Relaxed structures: P63mc AlN(0001)A on P-3m1 MgCl2(0001)

4 cells of AlN(0001)A on 3 of MgCl2(0001), with [2-1-10] along [1-100]; the film is strained by +0.9% and +0.9% in the plane and −0.5% along its normal. The learned potential PET-MAD placed the film on the substrate, for up to three pairs of terminations. DFT then relaxed up to 6 Å on each side of the interface, with the rest of the substrate held and the rest of the film rigid, and the same atoms of each slab alone.

The interface (36 Al, 24 Cl, 12 Mg and 36 N atoms), relaxed in r2SCAN+rVV10:
108
Lattice="0 6.261 0 -5.4222 -3.1305 0 0 0 57.6" pbc="T T F"
Cl -1.811 1.04 6.771
Cl -3.618 4.17 6.771
Cl -0.004 4.17 6.771
Mg -3.621 -0.005 8.149
Mg -1.814 3.126 8.149
Mg -0.006 6.256 8.149
Cl -3.62 2.082 9.514
Cl -0.005 2.082 9.514
Cl -1.812 5.213 9.514
Cl -3.615 -2.087 12.607
Cl -1.807 1.044 12.607
Cl 0 4.174 12.607
Mg -3.615 0 13.973
Mg 0 0 13.973
Mg -1.807 3.131 13.973
Cl -1.807 -1.043 15.339
Cl -3.615 2.087 15.339
Cl 0 2.087 15.339
Cl -3.615 -2.087 18.452
Cl -1.807 1.044 18.452
Cl 0 4.174 18.452
Mg -3.615 0 19.818
Mg 0 0 19.818
Mg -1.807 3.131 19.818
Cl -1.807 -1.043 21.184
Cl -3.615 2.087 21.184
Cl 0 2.087 21.184
Cl -3.55 -2.026 24.206
Cl -5.389 1.123 24.205
Cl -1.755 1.147 24.209
Mg -3.562 0.078 25.535
Mg -5.375 -3.047 25.557
Mg -1.752 3.219 25.621
Cl -5.338 -0.962 26.932
Cl -1.768 -0.932 26.94
Cl -3.583 2.146 26.944
Al -4.297 1.843 29.935
Al -4.325 -1.358 29.955
Al -1.54 0.217 29.958
N -3.388 0.235 30.152
N -0.665 1.748 30.183
N -3.437 3.38 30.176
N -0.635 4.965 30.174
Al -0.705 1.835 32.032
Al -3.34 3.369 32.027
Al -0.69 4.884 32.025
Al -3.388 0.235 32.142
N -4.293 -1.326 32.629
N -1.583 0.227 32.628
N -4.284 1.799 32.632
N -1.579 3.365 32.684
Al -4.293 -1.335 34.535
Al -1.574 0.232 34.534
Al -4.292 1.804 34.535
Al -1.579 3.365 34.55
N -3.386 0.234 35.12
N -0.675 1.799 35.12
N -3.386 3.364 35.12
N -0.675 4.929 35.12
Al -3.386 0.233 37.02
Al -0.675 1.798 37.02
Al -3.386 3.363 37.02
Al -0.675 4.929 37.02
N -4.289 -1.332 37.593
N -1.578 0.233 37.593
N -4.289 1.798 37.593
N -1.578 3.363 37.593
Al -4.29 -1.332 39.493
Al -1.579 0.234 39.493
Al -4.29 1.799 39.493
Al -1.579 3.364 39.493
N -3.386 0.234 40.065
N -0.675 1.799 40.065
N -3.386 3.364 40.065
N -0.675 4.929 40.065
Al -3.386 0.233 41.966
Al -0.675 1.798 41.966
Al -3.386 3.363 41.966
Al -0.675 4.929 41.966
N -4.289 -1.332 42.538
N -1.578 0.233 42.538
N -4.289 1.798 42.538
N -1.578 3.363 42.538
Al -4.29 -1.332 44.438
Al -1.579 0.234 44.438
Al -4.29 1.799 44.438
Al -1.579 3.364 44.438
N -3.386 0.234 45.011
N -0.675 1.799 45.011
N -3.386 3.364 45.011
N -0.675 4.929 45.011
Al -3.387 0.232 46.892
Al -0.682 1.808 46.909
Al -3.377 3.363 46.904
Al -0.683 4.918 46.906
N -4.295 -1.343 47.431
N -1.567 0.23 47.429
N -4.296 1.808 47.429
N -1.582 3.363 47.635
Al -4.239 -1.246 49.294
Al -1.684 0.228 49.295
Al -4.241 1.702 49.293
Al -1.581 3.36 49.641
N -3.389 0.228 49.792
N -0.611 1.681 50.039
N -3.521 3.357 50.038
N -0.612 5.035 50.041
Al -5.193 -2.904 50.873

The strained slab of P63mc AlN(0001)A alone (36 Al and 36 N atoms), relaxed in r2SCAN+rVV10:
72
Lattice="0 6.261 0 -5.4222 -3.1305 0 0 0 34.56" pbc="T T F"
Al -4.306 -1.361 6.818
Al -1.534 0.236 6.819
Al -4.309 1.838 6.819
N -3.382 0.239 7.019
N -0.646 1.758 7.042
N -3.435 3.368 7.042
N -0.647 4.976 7.042
Al -0.695 1.844 8.893
Al -3.336 3.368 8.893
Al -0.696 4.892 8.892
Al -3.383 0.238 9.01
N -4.285 -1.325 9.495
N -1.578 0.238 9.494
N -4.285 1.801 9.494
N -1.576 3.368 9.551
Al -4.289 -1.332 11.401
Al -1.57 0.238 11.401
Al -4.289 1.808 11.401
Al -1.575 3.369 11.416
N -3.382 0.238 11.985
N -0.671 1.803 11.985
N -3.382 3.369 11.985
N -0.671 4.934 11.985
Al -3.382 0.237 13.886
Al -0.671 1.802 13.886
Al -3.382 3.368 13.886
Al -0.671 4.933 13.886
N -4.285 -1.328 14.458
N -1.574 0.237 14.458
N -4.285 1.802 14.458
N -1.574 3.367 14.458
Al -4.286 -1.327 16.358
Al -1.575 0.238 16.358
Al -4.286 1.803 16.358
Al -1.575 3.368 16.358
N -3.382 0.238 16.931
N -0.671 1.803 16.931
N -3.382 3.369 16.931
N -0.671 4.934 16.931
Al -3.382 0.237 18.831
Al -0.671 1.802 18.831
Al -3.382 3.368 18.831
Al -0.671 4.933 18.831
N -4.285 -1.328 19.404
N -1.574 0.237 19.404
N -4.285 1.802 19.404
N -1.574 3.367 19.404
Al -4.286 -1.327 21.304
Al -1.575 0.238 21.304
Al -4.286 1.803 21.304
Al -1.575 3.368 21.304
N -3.382 0.238 21.876
N -0.671 1.803 21.876
N -3.382 3.369 21.876
N -0.671 4.934 21.876
Al -3.383 0.236 23.758
Al -0.678 1.812 23.774
Al -3.373 3.368 23.77
Al -0.679 4.922 23.771
N -4.291 -1.339 24.297
N -1.564 0.234 24.294
N -4.293 1.812 24.295
N -1.579 3.368 24.501
Al -4.235 -1.242 26.16
Al -1.68 0.232 26.16
Al -4.238 1.706 26.159
Al -1.577 3.364 26.506
N -3.386 0.232 26.658
N -0.607 1.685 26.904
N -3.517 3.361 26.903
N -0.608 5.04 26.907
Al -5.189 -2.9 27.738

The interface (36 Al, 24 Cl, 12 Mg and 36 N atoms), relaxed in r2SCAN+rVV10:
108
Lattice="0 6.261 0 -5.4222 -3.1305 0 0 0 57.6" pbc="T T F"
Cl -1.811 1.04 7.277
Cl -3.618 4.17 7.277
Cl -0.004 4.17 7.277
Mg -3.621 -0.005 8.655
Mg -1.814 3.126 8.655
Mg -0.006 6.256 8.655
Cl -3.62 2.082 10.02
Cl -0.005 2.082 10.02
Cl -1.812 5.213 10.02
Cl -3.615 -2.087 13.113
Cl -1.807 1.044 13.113
Cl 0 4.174 13.113
Mg -3.615 0 14.479
Mg 0 0 14.479
Mg -1.807 3.131 14.479
Cl -1.807 -1.043 15.845
Cl -3.615 2.087 15.845
Cl 0 2.087 15.845
Cl -3.615 -2.087 18.958
Cl -1.807 1.044 18.958
Cl 0 4.174 18.958
Mg -3.615 0 20.324
Mg 0 0 20.324
Mg -1.807 3.131 20.324
Cl -1.807 -1.043 21.69
Cl -3.615 2.087 21.69
Cl 0 2.087 21.69
Cl -2.206 0.622 24.814
Cl -4.327 3.758 24.809
Cl -0.55 4.027 24.816
Mg -4.173 -0.332 25.889
Mg -2.366 2.799 25.867
Mg -0.562 5.925 26.895
Cl -3.736 1.508 27.497
Cl -0.568 2.255 27.495
Cl -2.805 4.624 27.496
N -0.571 5.921 28.907
Al -5.197 -2.067 29.994
Al -2.187 -0.352 29.992
Al -5.179 1.396 29.993
N -4.188 -0.341 30.418
Al -2.381 2.789 30.573
N -1.499 1.247 30.797
N -4.157 2.797 30.798
N -1.486 4.324 30.797
Al -4.189 -0.342 32.444
Al -1.468 1.203 32.663
Al -4.211 2.791 32.664
Al -1.465 4.372 32.663
N -5.082 -1.885 33.188
N -2.405 -0.343 33.188
N -5.079 1.203 33.188
N -2.381 2.789 33.201
Al -5.093 -1.907 35.087
Al -2.382 -0.342 35.087
Al -5.093 1.223 35.087
Al -2.382 2.789 35.087
N -4.189 -0.342 35.66
N -1.478 1.224 35.66
N -4.189 2.789 35.66
N -1.478 4.354 35.66
Al -4.189 -0.342 37.56
Al -1.478 1.223 37.56
Al -4.189 2.788 37.56
Al -1.478 4.353 37.56
N -5.092 -1.908 38.133
N -2.381 -0.343 38.133
N -5.092 1.222 38.133
N -2.381 2.788 38.133
Al -5.093 -1.907 40.033
Al -2.382 -0.342 40.033
Al -5.093 1.223 40.033
Al -2.382 2.789 40.033
N -4.189 -0.342 40.605
N -1.478 1.224 40.605
N -4.189 2.789 40.605
N -1.478 4.354 40.605
Al -4.189 -0.342 42.506
Al -1.478 1.223 42.506
Al -4.189 2.788 42.506
Al -1.478 4.353 42.506
N -5.092 -1.908 43.078
N -2.381 -0.343 43.078
N -5.092 1.222 43.078
N -2.381 2.788 43.078
Al -5.093 -1.907 44.979
Al -2.382 -0.342 44.979
Al -5.093 1.223 44.979
Al -2.382 2.789 44.979
N -4.189 -0.342 45.551
N -1.478 1.224 45.551
N -4.189 2.789 45.551
N -1.478 4.354 45.551
Al -4.206 -0.369 47.45
Al -4.206 2.813 47.45
Al -1.48 4.352 47.423
Al -1.449 1.222 47.45
N -5.093 -1.908 47.981
N -2.369 -0.368 48.01
N -5.122 1.222 48.011
N -2.369 2.811 48.012
Al -5.095 -1.911 49.948
Al -2.511 -0.123 49.861
Al -4.835 1.219 49.861
Al -2.514 2.561 49.863
N -4.203 -0.37 50.378
N -1.455 1.22 50.379
N -4.205 2.807 50.381

The strained slab of P63mc AlN(0001)A alone (36 Al and 36 N atoms), relaxed in r2SCAN+rVV10:
72
Lattice="0 6.261 0 -5.4222 -3.1305 0 0 0 34.56" pbc="T T F"
N -0.579 5.915 6.541
Al -5.208 -2.103 7.605
Al -2.165 -0.346 7.605
Al -5.208 1.411 7.605
N -4.194 -0.346 7.981
Al -2.386 2.784 8.29
N -1.497 1.244 8.439
N -4.164 2.784 8.44
N -1.497 4.324 8.44
Al -4.193 -0.346 10.062
Al -1.467 1.192 10.302
Al -4.224 2.785 10.302
Al -1.467 4.377 10.302
N -5.083 -1.887 10.818
N -2.414 -0.346 10.818
N -5.083 1.195 10.818
N -2.386 2.785 10.821
Al -5.096 -1.911 12.719
Al -2.385 -0.345 12.719
Al -5.096 1.22 12.719
Al -2.385 2.785 12.719
N -4.193 -0.345 13.291
N -1.482 1.22 13.291
N -4.193 2.785 13.291
N -1.482 4.35 13.291
Al -4.193 -0.346 15.192
Al -1.481 1.219 15.192
Al -4.193 2.784 15.192
Al -1.481 4.35 15.192
N -5.096 -1.911 15.764
N -2.385 -0.346 15.764
N -5.096 1.219 15.764
N -2.385 2.784 15.764
Al -5.096 -1.911 17.665
Al -2.385 -0.345 17.665
Al -5.096 1.22 17.665
Al -2.385 2.785 17.665
N -4.193 -0.345 18.237
N -1.482 1.22 18.237
N -4.193 2.785 18.237
N -1.482 4.35 18.237
Al -4.193 -0.346 20.138
Al -1.481 1.219 20.138
Al -4.193 2.784 20.138
Al -1.481 4.35 20.138
N -5.096 -1.911 20.71
N -2.385 -0.346 20.71
N -5.096 1.219 20.71
N -2.385 2.784 20.71
Al -5.096 -1.911 22.61
Al -2.385 -0.345 22.61
Al -5.096 1.22 22.61
Al -2.385 2.785 22.61
N -4.193 -0.345 23.182
N -1.482 1.22 23.182
N -4.193 2.785 23.182
N -1.482 4.35 23.182
Al -4.21 -0.373 25.081
Al -1.452 1.219 25.082
Al -4.21 2.81 25.081
Al -1.483 4.349 25.055
N -5.097 -1.912 25.613
N -2.373 -0.371 25.641
N -5.125 1.218 25.642
N -2.373 2.808 25.643
Al -2.515 -0.127 27.493
Al -4.839 1.215 27.493
Al -2.518 2.557 27.494
Al -5.099 -1.914 27.579
N -4.207 -0.373 28.01
N -1.459 1.216 28.011
N -4.209 2.804 28.013
